Relaxed surfaces of SnV2Br6 (P-1)

Miller indices refer to the conventional cell with roughly a = 6.3 Å, b = 6.8 Å, c = 12.3 Å, alpha = 84.3°, beta = 80.5°, gamma = 88.2°. A slab's termination, or an adsorbate's site, needn't be the most stable one. Unless it was free, the lattice is the bulk crystal's, which may come from another functional.

A (011) slab (24 Br, 4 Sn and 8 V atoms), relaxed in r2SCAN+rVV10 with the first 12 atoms held:
36
Lattice="6.3303 0 0 -1.8048 13.3174 0 0 0 24.7693" pbc="T T F"
Br 4.01 11.594 9.917
Br 4.043 8.18 10.89
Br 4.948 1.796 11.024
Br 1.804 3.97 11.156
Sn 0.148 6.653 11.213
Br 0.887 9.918 11.308
Br 4.298 12.148 13.461
Sn 0.512 2.095 13.557
Br 5.186 4.779 13.614
Br 2.042 6.952 13.745
Br 2.947 0.569 13.879
Br 1.176 10.472 14.853
Br 4.073 9.232 7.269
Br 4.974 1.78 7.493
Br 1.824 3.852 7.508
Sn -1.46 12.683 7.583
Br 0.937 10.997 7.723
Br 0.95 7.551 8.635
V 0.229 2.909 9.295
V 3.385 2.912 9.294
Br 4.98 4.983 9.259
V -0.678 9.558 9.275
V 2.478 9.56 9.276
Br 1.819 0.785 9.488
Br 5.171 7.963 15.282
Br 2.01 3.766 15.511
V 0.43 5.84 15.474
V 3.606 5.836 15.475
V -0.467 12.508 15.494
V 2.707 12.506 15.493
Br 6.04 1.198 16.134
Br 4.248 11.069 17.047
Sn 0.315 9.383 17.187
Br 5.166 4.897 17.262
Br 2.016 6.968 17.277
Br 1.112 12.834 17.5

A (01-1) slab (24 Br, 4 Sn and 8 V atoms), relaxed in r2SCAN+rVV10 with the first 12 atoms held:
36
Lattice="6.3303 0 0 -2.2446 14.4512 0 0 0 24.3556" pbc="T T F"
Br 0.482 9.313 9.697
Br 0.447 5.68 10.667
Sn 4.378 10.38 10.835
Br 4.746 1.115 11.086
Br -0.661 13.405 11.195
Br 3.57 7.739 11.38
Br 0.736 2.936 12.976
Br 2.722 11.721 13.161
Br -0.441 9.56 13.269
Sn 6.258 0.295 13.52
Br 3.858 4.994 13.689
Br 3.824 1.361 14.659
Br 0.459 6.721 7.259
Br -0.612 13.535 7.532
Br 4.811 1.307 7.598
Br 3.627 8.852 8.002
Sn -0.119 3.932 8.336
Br 3.617 5.203 8.725
Br 2.554 12.43 9.169
V 0.049 0.039 9.306
V 3.206 0.005 9.302
V 2.044 7.262 9.283
V 5.195 7.268 9.278
Br 1.676 2.142 9.586
Br 2.63 8.533 14.77
V 4.257 10.636 15.05
V 2.262 3.413 15.073
V 5.44 3.406 15.078
V 1.1 10.669 15.053
Br -0.493 12.696 15.186
Br 0.689 5.471 15.63
Sn 4.425 6.743 16.02
Br 0.679 1.822 16.353
Br -0.505 9.368 16.758
Br 2.673 11.59 16.823
Br 3.846 3.953 17.097

A (001) slab (24 Br, 4 Sn and 8 V atoms, net moment 0.4 μB), relaxed in r2SCAN+rVV10 with the first 16 atoms held:
36
Lattice="6.3303 0 0 0.4399 13.6685 0 0 0 26.6042" pbc="T T F"
V 1.122 3.993 10.741
V 4.287 3.993 10.741
V 1.342 10.827 10.741
V 4.507 10.827 10.741
Br 2.692 5.961 11.29
Br 2.912 12.795 11.29
Br 2.76 2.568 12.301
Br 2.98 9.403 12.301
Br 5.848 4.841 12.683
Br 6.068 11.675 12.683
Sn 1.952 4.481 14.202
Sn 2.172 11.316 14.202
Br 0.441 2 14.863
Br 0.661 8.834 14.863
Br 3.627 0.065 15.012
Br 3.847 6.899 15.012
Sn 5.957 2.619 8.023
Br 2.696 3.137 8.752
Br 2.925 10.137 8.868
Br 5.872 5.202 9.019
Br 6.091 12.152 9.173
Br 6.094 8.808 10.516
Br 5.878 1.877 10.591
Br 3.55 3.277 16.588
Br 3.865 10.156 16.639
V 2.022 1.174 16.768
V 5.144 1.224 16.779
Br 0.672 5.828 16.83
V 2.244 7.891 16.772
V 5.446 7.901 16.785
Br 0.88 12.594 16.926
Br 0.414 2.205 18.498
Br 3.588 0.168 18.646
Br 3.853 7.131 18.632
Br 0.676 9.084 18.572
Sn 2.513 11.311 18.761

A (1-13) slab (48 Br, 8 Sn and 16 V atoms, net moment 1.3 μB), relaxed in r2SCAN+rVV10 with the first 24 atoms held:
72
Lattice="9.4664 0 0 -1.4419 17.7554 0 0 0 27.0539" pbc="T T F"
V 0.763 0.483 11.682
V 0.042 9.361 11.682
Br 8.144 1.627 12.749
Br 7.803 11.057 12.701
Sn 8.966 4.317 12.852
Br 4.868 7.818 12.89
Br 2.01 13.959 12.988
Br -0.995 16.019 12.983
Br 2.556 5.091 13.24
V 2.232 7.682 13.232
Br 1.909 10.272 13.224
V 1.512 16.559 13.232
Br 2.455 1.404 13.475
Br 4.018 17.1 13.48
Br -0.403 7.545 13.574
Sn 4.965 11.046 13.612
Br 5.787 13.736 13.714
Br 6.129 4.306 13.762
V 4.423 6.003 14.782
V 3.702 14.88 14.782
Br 2.716 7.699 15.801
Br 1.616 16.025 15.849
Br 6.39 10.602 16.088
Br 3.385 12.661 16.083
Br 5.915 6.163 7.34
Br 7.737 2.616 7.507
Sn 5.156 1.617 7.562
Br 6.448 11.09 7.615
V 5.886 4.089 8.791
V 4.947 12.649 8.889
Br 2.893 14.118 8.886
Sn 4.776 7.637 9.504
Br 0.342 11.218 9.818
Br 7.212 17.446 9.784
V 8.135 2.163 10.128
Br 7.54 8.471 10.096
V 7.196 11.084 10.128
Br 6.842 13.699 10.113
Br 5.526 1.854 10.245
Br 4.079 5.119 10.159
Br 1.184 2.667 10.337
Br 7.827 4.825 10.27
Br 4.543 10.896 10.637
Sn 0.6 14.3 10.602
Br 1.449 17.036 10.622
Br 1.723 7.699 10.653
Br -0.214 4.417 15.997
Sn 3.961 1.163 16.207
Br 6.944 1.721 16.292
Br 6.297 6.872 16.337
V 6.604 4.307 16.37
V 5.851 13.194 16.376
Br 3.995 4.178 16.639
Br 0.966 0.891 16.745
Br -1.082 13.76 16.722
Br 5.279 15.743 16.715
Sn 0.022 7.5 16.913
Br 0.595 10.379 16.878
V 8.799 2.585 17.91
V 7.953 11.485 18.019
Br 4.077 1.016 18.945
Br 7.115 4.239 18.87
Sn 7.333 15.373 18.855
Br 5.838 12.678 18.959
V 1.515 0.846 19.22
Br 7.56 9.174 19.201
Br 1.471 7.513 19.307
Br 1.256 3.366 19.398
V 0.484 9.846 19.356
Br 0.421 16.067 19.61
Br 8.421 0.651 19.66
Br 0.025 12.22 20.003

A (-111) slab (36 Br, 6 Sn and 12 V atoms), relaxed in r2SCAN+rVV10 with the first 22 atoms held:
54
Lattice="9.4664 0 0 -2.8537 13.1327 0 0 0 28.1422" pbc="T T F"
V 2.19 0.911 11.75
V 0.763 7.477 11.75
Br -0.929 5.48 12.029
Br -2.53 12.288 12.103
Br 2.848 6.092 12.479
Sn 3.88 11.666 12.706
Br 1.043 12.522 13.017
Br 5.46 8.801 13.418
Br 7.016 1.544 13.604
V 4.38 1.822 13.846
V 2.953 8.388 13.846
Br 1.744 2.1 14.088
Br 0.446 7.975 14.275
Br 4.864 4.254 14.675
Sn 2.027 5.11 14.986
Br 3.058 10.684 15.213
Br 8.437 4.489 15.589
Br 6.836 11.296 15.663
V 6.57 2.733 15.942
V 5.144 9.299 15.942
Br 3.451 7.302 16.221
Br 4.704 0.977 16.295
Br 7.408 7.684 7.465
Sn -0.673 9.807 8.418
Br 6.347 10.997 8.362
Br 7.332 4.347 8.494
Br 1.129 6.852 9.252
Br -0.164 12.908 9.449
V -1.343 6.516 9.658
V -2.719 13.128 9.716
Br 7.007 0.352 9.779
Br 0.541 2.46 10.404
Sn 7.174 2.958 10.851
Br -1.337 8.863 10.929
Br 4.083 2.665 11.386
Br 2.451 9.48 11.456
Br 7.19 7.854 16.649
Sn 1.621 0.363 16.886
Br 8.311 1.286 17.246
Br 0.371 10.627 17.447
Br 2.07 3.356 17.685
V -0.609 3.732 18.036
V -2.1 10.152 18.023
Br 6.233 4.021 18.288
Br 4.867 9.639 18.528
Br 0.009 6.197 18.668
Sn 6.25 6.881 19.115
Br -2.148 12.446 19.375
V 1.62 4.666 19.801
V 0.061 11.289 19.846
Br 3.571 6.201 20.168
Br -1.343 9.159 20.342
Br 1.651 13.004 20.359
Br -0.175 3.073 20.524

A (1-12) slab (36 Br, 6 Sn and 12 V atoms), relaxed in r2SCAN+rVV10 with the first 24 atoms held:
54
Lattice="9.4664 0 0 2.9384 14.7274 0 0 0 26.7211" pbc="T T F"
Br 1.043 3.649 11.018
Br 6.836 0.751 11.348
Br 7.765 12.305 11.528
V 8.803 5.522 11.657
V 10.272 12.886 11.657
Br 3.313 13.467 11.786
Br 10.77 10.293 11.966
Br 7.097 7.395 12.297
Br 5.081 10.227 12.723
Br 10.669 6.738 12.973
Br 4.162 4.269 13.163
Sn 4.259 7.576 13.189
V 1.527 4.207 13.526
V 2.996 11.571 13.526
Sn 8.26 0.838 13.862
Br 8.357 4.145 13.889
Br 1.851 1.677 14.079
Br 10.377 12.914 14.329
Br 5.423 1.019 14.755
Br 4.688 12.849 15.085
Br 2.679 9.675 15.265
V 3.717 2.892 15.395
V 5.186 10.256 15.395
Br 5.684 7.663 15.704
Br 5.863 6.383 7.286
Br 2.289 9.611 7.968
Br 5.212 1.373 8.084
V 4.321 8.108 8.229
Br 10.152 12.837 8.986
Br 6.174 9.458 9.206
Br 9.165 6.967 9.446
Sn 9.452 9.989 9.527
V 6.535 6.871 9.771
V 8.127 14.246 9.896
Sn 4.062 3.11 9.956
Br 6.89 4.331 10.282
Br 3.895 6.746 10.286
Br 3.218 0.77 10.931
Br 7.729 10.863 15.588
Br 2.01 4.765 16.046
Br 9.335 7.61 16.502
Br 8.492 1.669 16.844
Br 5.562 4.036 16.862
Sn 8.742 4.71 16.972
V 5.898 1.498 17.194
Sn 6.709 12.944 17.304
V 7.263 8.963 17.384
Br 3.321 1.383 17.562
Br 5.184 10.415 18.023
Br 9.24 13.801 18.026
V 9.18 7.569 19.028
Br 6.753 7.053 19.087
Br 8.848 10.063 19.139
Br 10.054 5.23 19.462

A (1-14) slab (60 Br, 10 Sn and 20 V atoms, net moment 1.2 μB), relaxed in r2SCAN+rVV10 with the first 46 atoms held:
90
Lattice="9.4664 0 0 3.6443 21.3397 0 0 0 29.331" pbc="T T F"
Br 7.643 7.458 11.4
Br 9.954 10.207 11.449
Br 3.422 13.438 11.733
Br 1.749 6.605 11.802
V 7.319 10.022 11.768
V 4.408 20.692 11.768
Br 4.683 9.837 12.086
Br 6.995 12.586 12.136
Br 7.096 16.268 12.439
Sn 10.051 13.295 12.633
Br 4.091 18.307 12.733
Br 8.144 0.329 12.99
V 9.509 8.135 13.058
Br 10.873 15.942 13.125
V 6.598 18.805 13.058
Br 9.105 19.304 13.382
Sn 8.966 2.976 13.483
Br 2.455 0.002 13.676
Br 2.556 3.685 13.979
Br 4.868 6.434 14.029
V 2.232 6.249 14.347
Br 7.803 9.666 14.313
V 8.788 16.919 14.347
Br 6.129 2.832 14.382
Br 9.063 6.064 14.666
Br 1.909 8.813 14.716
Br 11.476 12.496 15.018
Sn 4.965 9.522 15.212
Br 8.471 14.534 15.313
V 4.423 4.363 15.637
V 10.978 15.033 15.637
Br 6.703 17.896 15.57
Br 5.787 12.169 15.704
Br 4.018 15.531 15.961
Sn 7.524 20.543 16.062
Br 10.48 17.569 16.256
Br 9.249 2.661 16.608
Br 10.581 21.252 16.558
V 6.613 2.476 16.927
Br 2.716 5.893 16.892
V 3.702 13.146 16.927
Br 4.687 20.399 16.961
Br 3.977 2.291 17.245
Br 6.289 5.04 17.295
Br 6.39 8.723 17.598
Br 3.385 10.761 17.892
Br 3.899 2.252 7.572
Br 6.205 5.138 7.892
Br 7.519 1.546 7.962
V 3.772 4.733 8.173
Br 3 7.112 8.356
Sn 9.505 20.745 8.671
Br 5.439 13.96 8.821
Br 3.159 11.215 8.867
Br 12.033 16.289 8.934
V 5.749 3.009 9.268
Br 6.807 10.336 9.268
V 2.826 13.698 9.25
Br 9.803 13.625 9.778
Br 11.862 19.93 9.885
V 5.132 11.866 10.405
V 7.996 1.164 10.539
Br 6.404 19.508 10.491
Br 1.048 1.603 10.569
Br 3.894 4.167 10.633
Sn 4.703 16.125 10.634
Br 5.352 0.888 10.826
Br 7.641 3.726 10.928
Sn 4.423 7.076 10.854
Br 10.056 8.394 17.931
Sn 9.179 5.824 18.002
Br 11.052 14.185 18.141
V 8.811 0.595 18.249
V 5.886 11.28 18.213
Br 8.487 11.641 18.227
Sn 11.868 16.948 18.616
Br 5.286 13.656 18.916
Br 7.856 20.382 19.045
Br 5.642 17.442 19.073
V 8.17 9.206 19.339
Br 7.113 2.083 19.412
V 5.249 20.033 19.5
Br 1.241 1.205 19.826
Br 12.097 19.791 19.76
Br 9.532 16.849 20.22
Br 8.036 6.909 20.39
V 7.499 18.349 20.456
Br 6.21 10.417 20.729
Sn 8.743 11.504 20.935
Br 5.909 19.547 21.964

A (10-1) slab (36 Br, 6 Sn and 12 V atoms, net moment 2 μB), relaxed in r2SCAN+rVV10 with the first 31 atoms held:
54
Lattice="6.8378 0 0 1.4199 14.6349 0 0 0 32.1282" pbc="T T F"
Br 1 1.116 12.083
Br 3.435 8.442 12.171
V 7.041 3.594 12.329
V 4.332 10.912 12.329
Br 5.23 13.381 12.487
Br 6.245 6.073 12.575
Sn 3.529 1.384 13.637
Br 2.386 4.324 13.666
Br 2.417 11.401 14.006
Br 5.806 10.468 14.434
Br 6.007 3.083 14.671
V 7.143 5.391 14.933
V 4.434 12.709 14.933
Br 1.442 7.7 15.195
Br 1.643 0.314 15.431
Br 6.452 14.016 15.86
Br 5.062 6.459 16.2
Sn 3.92 9.398 16.229
Br 1.204 4.71 17.29
Br 3.638 12.036 17.378
V 7.245 7.188 17.536
V 4.536 14.506 17.536
Br 4.014 2.34 17.694
Br 6.449 9.667 17.782
Sn 3.733 4.979 18.844
Br 2.59 7.918 18.873
Br 1.2 0.361 19.213
Br 6.009 14.062 19.641
Br 6.21 6.677 19.878
V 3.218 1.668 20.14
V 7.347 8.986 20.14
Br 5.027 10.152 7.439
Br 7.953 14.462 8.485
Br 2.25 7.795 8.813
Sn 5.434 12.282 9.01
V 4.163 9.225 9.761
V 6.873 1.836 9.876
Br 1.166 4.094 9.938
Br 2.959 11.549 10.175
Sn 4.121 6.377 10.323
Br 6.358 10.314 10.765
Br 4.825 2.781 11.032
Br 1.577 11.337 20.319
Br 1.869 3.948 20.747
Br 5.288 2.992 21.074
Br 5.3 9.88 21.524
Sn 4.209 12.522 21.7
Br 1.509 8.327 22.433
Br 2.536 1.047 22.647
V 3.413 3.343 22.614
V 7.585 10.713 22.602
Br 6.377 12.809 23.378
Br 2.8 11.485 23.893
Br 3.609 4.878 24.351

A (10-1) slab (36 Br, 6 Sn and 12 V atoms, net moment 1.9 μB), relaxed in r2SCAN+rVV10 with the first 31 atoms held:
54
Lattice="6.8378 0 0 1.4199 14.6349 0 0 0 32.1282" pbc="T T F"
Br 1 1.116 12.083
Br 3.435 8.442 12.171
V 7.041 3.594 12.329
V 4.332 10.912 12.329
Br 5.23 13.381 12.487
Br 6.245 6.073 12.575
Sn 3.529 1.384 13.637
Br 2.386 4.324 13.666
Br 2.417 11.401 14.006
Br 5.806 10.468 14.434
Br 6.007 3.083 14.671
V 7.143 5.391 14.933
V 4.434 12.709 14.933
Br 1.442 7.7 15.195
Br 1.643 0.314 15.431
Br 6.452 14.016 15.86
Br 5.062 6.459 16.2
Sn 3.92 9.398 16.229
Br 1.204 4.71 17.29
Br 3.638 12.036 17.378
V 7.245 7.188 17.536
V 4.536 14.506 17.536
Br 4.014 2.34 17.694
Br 6.449 9.667 17.782
Sn 3.733 4.979 18.844
Br 2.59 7.918 18.873
Br 1.2 0.361 19.213
Br 6.009 14.062 19.641
Br 6.21 6.677 19.878
V 3.218 1.668 20.14
V 7.347 8.986 20.14
Br 5.034 10.152 7.441
Br 7.964 14.472 8.477
Br 2.253 7.797 8.811
Sn 5.44 12.28 9.016
V 4.166 9.226 9.762
V 6.88 1.839 9.875
Br 1.173 4.095 9.941
Br 2.962 11.55 10.172
Sn 4.118 6.377 10.328
Br 6.361 10.31 10.768
Br 4.83 2.785 11.024
Br 1.579 11.333 20.313
Br 1.87 3.952 20.733
Br 5.288 3.007 21.049
Br 5.303 9.892 21.514
Sn 4.212 12.55 21.702
Br 1.506 8.332 22.429
Br 2.546 1.055 22.642
V 3.421 3.37 22.613
V 7.586 10.72 22.599
Br 6.381 12.815 23.378
Br 2.802 11.487 23.888
Br 3.648 4.946 24.317

A (-211) slab (48 Br, 8 Sn and 16 V atoms), relaxed in r2SCAN+rVV10 with the first 34 atoms held:
72
Lattice="13.4391 0 0 4.8703 14.4549 0 0 0 27.3008" pbc="T T F"
Br 16.886 11.91 11.229
Sn 15.447 9.34 11.683
Br 6.552 13.682 11.811
Br 8.413 6.045 11.974
Br 15.405 6.181 12.01
Br 12.569 13.756 11.984
V 3.285 3.976 12.309
V 10.005 3.976 12.309
V 5.72 11.204 12.309
V 12.44 11.204 12.309
Br 4.605 1.772 12.608
Br 11.597 1.907 12.645
Br 12.311 8.651 12.635
Br 4.889 8.725 12.808
Sn 9.433 13.067 12.936
Br 7.994 10.497 13.39
Br 8.209 2.519 13.513
Br 14.661 11.035 13.788
Br 1.436 3.057 13.911
Sn 13.436 0.487 14.365
Br 4.542 4.829 14.493
Br 10.559 4.903 14.666
Br 11.273 11.647 14.656
Br 4.826 11.782 14.692
V 3.71 2.35 14.992
V 10.43 2.35 14.992
V 6.145 9.578 14.992
V 12.865 9.578 14.992
Br 7.465 7.373 15.291
Br 14.457 7.509 15.327
Br 15.171 14.253 15.317
Br 7.749 14.327 15.49
Sn 7.423 4.214 15.618
Br 5.984 1.644 16.072
Br 10.788 5.183 7.422
Br 14.265 5.793 8.155
Br 7.551 6.292 8.178
Br 13.059 0.146 8.342
Br 5.699 0.014 8.611
Sn 12.59 3.736 8.878
Br 3.71 7.808 9.059
V 9.518 5.461 9.646
V 2.801 5.441 9.72
V 5.293 12.829 9.752
V 11.866 12.839 9.765
Br 6.582 10.632 9.875
Br 13.597 10.873 9.919
Br 9.291 2.975 10.026
Br 2.066 3.024 10.211
Sn 6.224 7.394 10.283
Br 5.148 4.772 10.63
Br 10.21 11.259 10.858
Br 11.797 5.39 11.008
Br 11.073 8.164 16.293
Br 12.66 2.295 16.443
Br 4.282 8.782 16.671
Sn 3.206 6.16 17.018
Br 7.364 10.53 17.09
Br 13.579 10.579 17.275
Br 9.273 2.681 17.382
Br 2.848 2.922 17.426
V 4.138 0.725 17.549
V 11.004 0.715 17.535
V 6.63 8.113 17.581
V 13.352 8.093 17.655
Br 5.721 5.746 18.242
Sn 10.28 9.818 18.422
Br 17.171 13.54 18.69
Br 9.811 13.408 18.959
Br 15.319 7.262 19.123
Br 8.605 7.761 19.146
Br 12.082 8.371 19.878

A (-112) slab (48 Br, 8 Sn and 16 V atoms), relaxed in r2SCAN+rVV10 with the first 22 atoms held:
72
Lattice="9.4664 0 0 1.5265 15.5307 0 0 0 28.5859" pbc="T T F"
Br 8.538 5.918 12.439
Br 4.056 3.038 12.59
Br 2.848 6.629 12.708
Br 5.46 9.49 12.88
V 2.19 1.443 13.404
V 2.953 9.208 13.404
Br 9.913 8.926 13.928
Br 3.058 11.787 14.1
Br 1.851 15.378 14.218
Br 6.836 12.498 14.368
Br 3.896 0.32 15.034
Br 7.016 2.553 15.018
Sn 8.26 14.942 14.966
V 4.38 2.885 15.176
V 5.144 10.651 15.176
Br 1.744 3.218 15.334
Br 4.864 5.451 15.318
Sn 2.027 6.359 15.386
Br 3.451 8.803 15.984
Br 8.437 5.924 16.134
Br 7.229 9.514 16.252
Br 9.841 12.375 16.424
Br 7.302 6.714 7.333
Br 6.299 10.259 7.592
Br 9.344 12.31 7.888
Sn 8.786 9.194 7.962
Br 3.877 3.375 8.171
V 6.793 12.711 8.206
Br 4.229 13.182 8.169
Br 7.231 15.273 8.185
V 5.742 4.938 8.422
Sn 2.835 0.345 8.805
Br 9.338 0.187 8.986
Br 7.809 3.75 9.228
Br 1.021 6.559 9.339
V 8.97 14.091 9.795
V 7.977 6.314 9.908
Br 5.465 6.263 10.494
Br 8.126 8.937 10.559
Br 7.093 12.553 10.705
Br 2.439 9.588 10.762
Br 10.641 12.99 11.424
Br 4.282 15.164 11.518
V 0.077 0.002 11.644
Sn 4.055 11.762 11.562
Br 6.924 0.363 11.689
V 0.768 7.741 11.651
Br 0.497 2.568 11.773
Sn 7.124 3.331 12.185
V 7.327 12.088 16.97
V 6.597 4.401 17.053
Br 4.799 11.801 17.434
Br 7.426 14.677 17.571
Br 4.761 2.744 17.735
Br 1.617 15.488 17.878
Br 2.115 5.536 18.328
Br 8.338 3.364 18.628
Br 9.451 8.481 18.643
V 8.922 5.881 18.698
V 9.517 13.539 18.763
Br 6.274 6.215 18.937
Sn 6.335 9.167 18.942
Sn 1.835 1.927 19.137
Br 7.782 11.707 19.502
Br 2.039 12.427 19.923
Br 4.617 15.197 19.97
V 1.691 7.332 20.057
Br 3.647 8.887 20.113
V 2.043 14.922 20.39
Br 9.028 14.826 20.918
Br 9.459 5.926 21.242
Br 0.632 1.746 21.519

A (102) slab (36 Br, 6 Sn and 12 V atoms), relaxed in r2SCAN+rVV10 with the first 18 atoms held:
54
Lattice="6.8378 0 0 0.809 16.0891 0 0 0 27.8077" pbc="T T F"
Br 2.251 10.095 12.02
Br 4.244 13.208 12.016
Br 7.019 5.303 12.147
V 1.216 7.699 12.084
V 5.04 15.744 12.084
Br 5.026 2.19 12.151
Br 3.399 6.576 13.112
Br 7.057 15.157 13.575
Sn 4.729 9.497 13.916
Br 2.216 3.15 14.355
Br 3.668 15.796 14.378
V 1.318 5.602 14.452
Br 0.42 8.054 14.549
Br 6.615 11.496 14.525
V 5.141 13.646 14.452
Sn 4.745 1.706 14.987
Br 3.226 12.136 15.329
Br 6.075 4.627 15.791
Br 2.059 14.147 6.745
Br 3.145 1.453 7.277
Br 4.633 6.194 7.25
Br 7.003 9.669 7.323
V 1.358 11.85 7.499
V 3.998 3.771 7.66
Br 3.472 10.865 8.448
Br 6.082 3.098 8.824
Sn 3.347 14.014 9.335
Br 2.054 7.405 9.603
V 4.029 1.746 9.726
V 1.309 9.921 9.652
Br 6.051 15.564 9.679
Br 2.681 3.987 9.817
Br 7.411 12.425 9.819
Sn 4.604 6.157 10.076
Br 2.013 0.393 10.783
Br 5.963 8.925 10.947
Br 4.149 9.003 16.629
Br 0.377 0.999 16.711
V 1.398 3.42 16.818
Br 2.578 5.769 16.779
V 5.217 11.473 16.837
Br 6.05 14.018 16.98
Br 3.518 2.17 17.808
Br 7.28 10.719 18.186
Br 6.75 7.192 18.623
Sn 4.683 5.513 18.816
V 5.298 9.285 18.878
V 1.353 1.228 19.012
Br 3.956 11.488 19.149
Br 0.674 3.682 19.319
Sn 5.736 14.03 19.714
Br 3.207 15.02 19.665
Br 3.566 7.726 20.06
Br 5.992 0.479 20.196

A (1-12) slab (36 Br, 6 Sn and 12 V atoms), relaxed in r2SCAN+rVV10 with the first 20 atoms held:
54
Lattice="9.4664 0 0 2.9384 14.7274 0 0 0 26.2829" pbc="T T F"
Br 1.043 3.649 11.018
Br 6.836 0.751 11.348
Br 7.765 12.305 11.528
V 8.803 5.522 11.657
V 10.272 12.886 11.657
Br 3.313 13.467 11.786
Br 10.77 10.293 11.966
Br 7.097 7.395 12.297
Br 5.081 10.227 12.723
Br 10.669 6.738 12.973
Br 4.162 4.269 13.163
Sn 4.259 7.576 13.189
V 1.527 4.207 13.526
V 2.996 11.571 13.526
Sn 8.26 0.838 13.862
Br 8.357 4.145 13.889
Br 1.851 1.677 14.079
Br 10.377 12.914 14.329
Br 5.423 1.019 14.755
Br 2.679 9.675 15.265
Br 5.819 6.306 7.305
Br 2.227 2.977 7.578
Br 2.248 9.551 7.927
Br 5.595 1.408 8.03
Br 6.611 12.973 7.977
V 3.21 0.691 8.058
V 4.293 8.075 8.2
Br 10.304 12.804 9.02
Br 6.139 9.407 9.204
Br 9.159 6.982 9.455
Sn 9.429 10.052 9.515
V 8.164 14.146 9.736
V 6.533 6.851 9.769
Sn 3.747 3.468 9.9
Br 6.917 4.345 10.317
Br 3.848 6.739 10.28
Br 3.125 0.765 10.598
Br 7.772 10.733 15.211
Br 4.469 12.829 15.215
V 3.714 2.898 15.43
V 5.179 10.311 15.41
Br 5.496 7.698 15.824
Br 9.201 7.553 15.898
Br 2.044 4.773 16.055
Br 8.49 1.57 16.72
Sn 7.031 13.209 16.718
Br 5.64 4.051 16.854
Sn 8.515 5.2 16.975
V 7.377 8.897 17.028
V 5.973 1.497 17.198
Br 3.389 1.399 17.608
Br 5.726 10.699 18.004
Br 9.243 13.83 18.205
Br 7.418 7.083 18.861

A (211) slab (48 Br, 8 Sn and 16 V atoms), relaxed in r2SCAN+rVV10 with the first 26 atoms held:
72
Lattice="13.4391 0 0 -6.8686 13.3549 0 0 0 25.6915" pbc="T T F"
Br -2.288 8.98 10.736
Br 3.729 9.163 10.779
V 1.7 4.748 11.394
V 8.42 4.748 11.394
V -1.734 11.425 11.394
V 4.985 11.425 11.394
Br 13.11 0.333 12.009
Br 5.689 0.516 12.053
Br 0.806 7.007 12.348
Br -2.798 5.836 12.41
Br 7.253 6.897 12.435
Sn 11.426 3.135 12.518
Br 3.974 5.195 12.605
Br 3.137 12.165 13.086
Sn 2.553 0.87 13.173
Br 6.305 10.353 13.343
Br -0.142 10.463 13.256
Br -3.53 11.524 13.281
Br 8.291 3.489 13.639
Br 0.869 3.672 13.682
V 2.125 5.935 14.297
V 8.845 5.935 14.297
V -1.309 12.612 14.297
V 5.411 12.612 14.297
Br 3.382 8.197 14.912
Br -4.04 8.38 14.956
Br 7.289 3.208 6.351
Br 1.48 1.778 6.908
Br -4.25 10.261 6.893
Br -1.079 8.492 7.26
Br 2.466 9.624 7.263
Br 5.582 7.797 7.475
Sn -5.744 12.203 8.094
V 8.053 3.735 8.531
V 4.661 9.939 8.554
V -2.263 10.353 8.572
V 1.435 3.491 8.65
Br 2.555 5.771 9.081
Br 4.182 12.415 9.119
Br 8.602 6.124 9.181
Sn 0.811 8.693 9.241
Br 0 11.425 9.425
Br -3.363 12.534 9.534
Br 6.944 10.256 9.931
Sn 5.546 6.581 10.022
Br -0.533 4.244 10.089
Br 9.591 2.613 10.287
Br 6.227 3.737 10.291
Br 2.711 2.479 10.529
Br 11.269 1.526 15.163
Br 7.752 0.268 15.401
Br 4.388 1.392 15.405
Br -5.795 13.115 15.602
Sn 1.565 10.779 15.67
Br 0.167 7.104 15.76
Br 10.474 4.826 16.158
Br 7.111 5.935 16.267
Sn 6.299 8.667 16.45
Br -1.491 11.235 16.511
Br 2.929 4.945 16.573
Br 4.555 11.589 16.611
V 12.544 0.514 17.041
V 9.374 7.007 17.12
V 2.45 7.42 17.138
V 5.926 0.27 17.161
Sn -0.584 5.157 17.597
Br 1.529 9.563 18.216
Br 4.644 7.736 18.429
Br 8.19 8.868 18.431
Br -0.94 2.227 18.783
Br -2.078 7.099 18.799
Br 6.69 0.797 19.341

A (1-11) slab (36 Br, 6 Sn and 12 V atoms), relaxed in r2SCAN+rVV10 with the first 18 atoms held:
54
Lattice="9.4664 0 0 -2.1478 12.6615 0 0 0 27.1148" pbc="T T F"
Br 2.848 2.696 11.627
Br 6.129 8.569 11.94
V 0.763 4.216 11.998
V 4.423 10.547 11.998
Br 2.716 12.526 12.056
Br 8.144 5.737 12.368
Sn 2.027 0.3 12.855
Br 6.289 12.097 12.896
Br 2.455 5.898 13.111
Br -0.218 9.794 13.806
Br 5.46 4.104 14.123
Br 0.446 2.919 14.219
V 2.953 3.511 14.171
V 6.613 9.842 14.171
Br 3.977 9.891 14.536
Br 3.451 1.125 15.232
Br 6.937 7.588 15.447
Sn 3.88 6.723 15.488
Br 4.162 4.617 6.292
Br -0.019 0.454 7.143
Br 8.154 3.979 7.346
Br 1.478 9.987 7.615
V 5.944 5.194 7.754
V -0.06 11.934 7.913
Br 3.923 0.863 8.475
Sn 7.223 1.434 8.571
Br 7.333 7.167 8.742
Br 4.793 11.241 9.457
V 8.084 4.842 9.83
Br 1.09 5.61 9.803
V 2.159 11.258 9.796
Br 5.625 4.109 9.992
Br -0.513 11.303 10.309
Br 8.733 2.4 10.736
Sn -0.471 8.031 11.015
Br 2.54 9.009 11.059
Br 7.24 1.392 16.028
Br 1.007 7.108 16.194
V -0.666 9.109 16.341
V 5.1 2.843 16.377
Br 7.097 11.102 16.418
Br 2.969 4.303 16.704
Sn 4.361 11.535 17.333
Br 1.138 10.657 17.401
Br 6.47 4.615 17.844
Br 4.046 8.388 18.079
V 1.477 8.322 18.379
V 7.186 2.187 18.465
Br 4.732 1.484 18.578
Br -1.116 8.275 18.828
Br 0.083 3.149 18.889
Br 5.719 12.579 19.517
Sn -0.843 5.508 19.841
Br 1.745 6.279 19.968
